Relaxed structures from a DFT study of the etch step (*Si)3SiF + HF(g) → (*Si)2SiF2 + *SiH (HF breaking the Si-Si back bond) on Si(111), with one H on each top Si atom

They can include metastable forms and reference structures, such as a clean host or a free molecule. Learned potentials proposed many of the starting structures, and made any amorphous part.

A slab (F2H18Si54), relaxed in r2SCAN+rVV10 with the first 27 atoms held:
74
Lattice="11.531 0 0 -5.7655 9.9861 0 0 0 25" pbc="T T F"
H 1.922 1.11 6
H 5.765 1.11 6
H 9.609 1.11 6
H 0 4.438 6
H 3.844 4.438 6
H 7.687 4.438 6
H -1.922 7.767 6
H 1.922 7.767 6
H 5.766 7.767 6
Si 1.922 1.11 7.496
Si 5.765 1.11 7.496
Si 9.609 1.11 7.496
Si 0 4.438 7.496
Si 3.844 4.438 7.496
Si 7.687 4.438 7.496
Si -1.922 7.767 7.496
Si 1.922 7.767 7.496
Si 5.766 7.767 7.496
Si 0 0 8.28
Si 3.844 0 8.28
Si 7.687 0 8.28
Si -1.922 3.329 8.28
Si 1.922 3.329 8.28
Si 5.766 3.329 8.28
Si -3.844 6.657 8.28
Si 0 6.657 8.28
Si 3.844 6.657 8.28
Si -1.921 3.328 10.629
Si 1.92 3.328 10.629
Si 5.769 3.328 10.629
Si -3.842 6.657 10.63
Si -0.001 6.657 10.63
Si 3.844 6.66 10.631
Si -1.921 9.983 10.626
Si 1.924 9.984 10.63
Si 5.765 9.985 10.63
Si 0 2.217 11.418
Si 3.845 2.218 11.404
Si 7.69 2.217 11.418
Si -1.921 5.546 11.419
Si 1.925 5.547 11.415
Si 5.765 5.547 11.414
Si -3.843 8.877 11.414
Si 0.001 8.876 11.414
Si 3.845 8.876 11.426
Si -0.001 2.217 13.768
Si 3.845 2.197 13.755
Si 7.691 2.216 13.768
Si -1.921 5.548 13.771
Si 1.912 5.557 13.771
Si 5.779 5.557 13.77
Si -3.842 8.873 13.763
Si 0.001 8.873 13.762
Si 3.845 8.873 13.78
Si 1.919 1.104 14.53
Si 5.772 1.103 14.53
Si 9.611 1.108 14.537
Si -0.002 4.433 14.535
Si 3.846 4.427 14.47
Si 7.693 4.433 14.535
Si -1.92 7.768 14.53
Si 1.919 7.775 14.545
Si 5.772 7.774 14.545
H 1.929 1.104 16.024
H 5.763 1.104 16.024
H 9.611 1.115 16.031
H 0 4.435 16.03
H 7.691 4.435 16.029
H -1.919 7.771 16.024
H 1.891 7.779 16.036
H 5.799 7.778 16.036
F 3.847 4.389 16.116
H 3.844 5.768 17.141
F 3.841 6.623 17.512

A slab (F2H18Si54), relaxed in r2SCAN+rVV10 with the first 27 atoms held:
74
Lattice="11.531 0 0 -5.7655 9.9861 0 0 0 25" pbc="T T F"
H 1.922 1.11 6
H 5.765 1.11 6
H 9.609 1.11 6
H 0 4.438 6
H 3.844 4.438 6
H 7.687 4.438 6
H -1.922 7.767 6
H 1.922 7.767 6
H 5.766 7.767 6
Si 1.922 1.11 7.496
Si 5.765 1.11 7.496
Si 9.609 1.11 7.496
Si 0 4.438 7.496
Si 3.844 4.438 7.496
Si 7.687 4.438 7.496
Si -1.922 7.767 7.496
Si 1.922 7.767 7.496
Si 5.766 7.767 7.496
Si 0 0 8.28
Si 3.844 0 8.28
Si 7.687 0 8.28
Si -1.922 3.329 8.28
Si 1.922 3.329 8.28
Si 5.766 3.329 8.28
Si -3.844 6.657 8.28
Si 0 6.657 8.28
Si 3.844 6.657 8.28
Si 0 0 10.628
Si 7.687 0 10.629
Si -1.922 3.329 10.629
Si 1.919 3.33 10.63
Si 5.768 3.327 10.628
Si -3.841 6.659 10.629
Si 0 6.657 10.631
Si 3.842 6.659 10.63
Si -1.922 9.983 10.629
Si -0.001 2.218 11.416
Si 3.844 2.219 11.407
Si 7.689 2.218 11.417
Si -1.921 5.547 11.418
Si 1.924 5.547 11.423
Si 5.765 5.547 11.408
Si -3.844 8.877 11.419
Si 0.001 8.876 11.418
Si 3.844 8.878 11.416
Si -0.002 2.221 13.766
Si 3.844 2.202 13.76
Si 7.689 2.218 13.768
Si -1.921 5.549 13.769
Si 1.907 5.556 13.783
Si 5.78 5.556 13.76
Si -3.842 8.875 13.771
Si 0 8.875 13.769
Si 3.841 8.878 13.765
Si 1.916 1.108 14.532
Si 5.77 1.107 14.533
Si 9.611 1.108 14.531
Si -0.009 4.432 14.545
Si 3.85 4.434 14.473
Si 7.693 4.435 14.533
Si -1.921 7.766 14.535
Si 1.923 7.778 14.544
Si 5.763 7.772 14.532
H 1.923 1.111 16.026
H 5.764 1.109 16.027
H 9.611 1.108 16.026
H -0.021 4.424 16.035
H 7.688 4.439 16.027
H -1.922 7.767 16.029
H 1.923 7.794 16.035
H 5.764 7.765 16.026
F 3.879 4.415 16.12
H 2.703 5.101 17.163
F 1.98 5.527 17.567

A slab (F2H18Si54), relaxed in r2SCAN+rVV10 with the first 27 atoms held:
74
Lattice="11.531 0 0 -5.7655 9.9861 0 0 0 25" pbc="T T F"
H 1.922 1.11 6
H 5.766 1.11 6
H 9.609 1.11 6
H 0 4.438 6
H 3.844 4.438 6
H 7.687 4.438 6
H -1.922 7.767 6
H 1.922 7.767 6
H 5.766 7.767 6
Si 1.922 1.11 7.496
Si 5.766 1.11 7.496
Si 9.609 1.11 7.496
Si 0 4.438 7.496
Si 3.844 4.438 7.496
Si 7.687 4.438 7.496
Si -1.922 7.767 7.496
Si 1.922 7.767 7.496
Si 5.766 7.767 7.496
Si 0 0 8.28
Si 3.844 0 8.28
Si 7.687 0 8.28
Si -1.922 3.329 8.28
Si 1.922 3.329 8.28
Si 5.766 3.329 8.28
Si -3.844 6.658 8.28
Si 0 6.658 8.28
Si 3.844 6.658 8.28
Si -0.005 0.011 10.629
Si 7.693 0.011 10.629
Si -1.922 3.342 10.63
Si 1.926 3.329 10.63
Si 5.76 3.327 10.63
Si 0.025 6.64 10.646
Si 7.662 6.639 10.646
Si 3.844 6.667 10.645
Si -1.923 9.922 10.584
Si 3.844 2.144 11.294
Si 0 2.233 11.416
Si 7.689 2.233 11.417
Si -1.921 5.561 11.422
Si -3.854 8.871 11.396
Si 0.01 8.873 11.396
Si 3.844 8.89 11.432
Si 1.955 5.537 11.482
Si 5.732 5.535 11.483
Si 3.847 2.139 13.6
H 3.851 3.634 13.706
Si -3.82 8.957 13.735
Si -0.021 8.954 13.734
Si -0.005 2.273 13.768
Si 7.694 2.272 13.768
Si -1.921 5.598 13.774
Si 3.844 8.919 13.786
Si 1.899 5.63 13.862
Si 5.792 5.633 13.863
Si 1.929 1.182 14.508
Si 5.763 1.177 14.508
Si 9.611 1.156 14.535
Si -1.921 7.829 14.518
Si 1.873 7.877 14.542
Si 5.818 7.88 14.543
Si -0.017 4.482 14.567
Si 7.708 4.481 14.567
Si 3.846 5.092 15.085
H 2 1.176 15.999
H 5.691 1.173 15.998
H 9.611 1.158 16.03
F 3.846 3.79 16.029
H -1.92 7.84 16.012
H 1.815 7.935 16.03
H 5.874 7.936 16.032
H -0.057 4.447 16.06
H 7.749 4.447 16.06
F 3.843 6.208 16.254
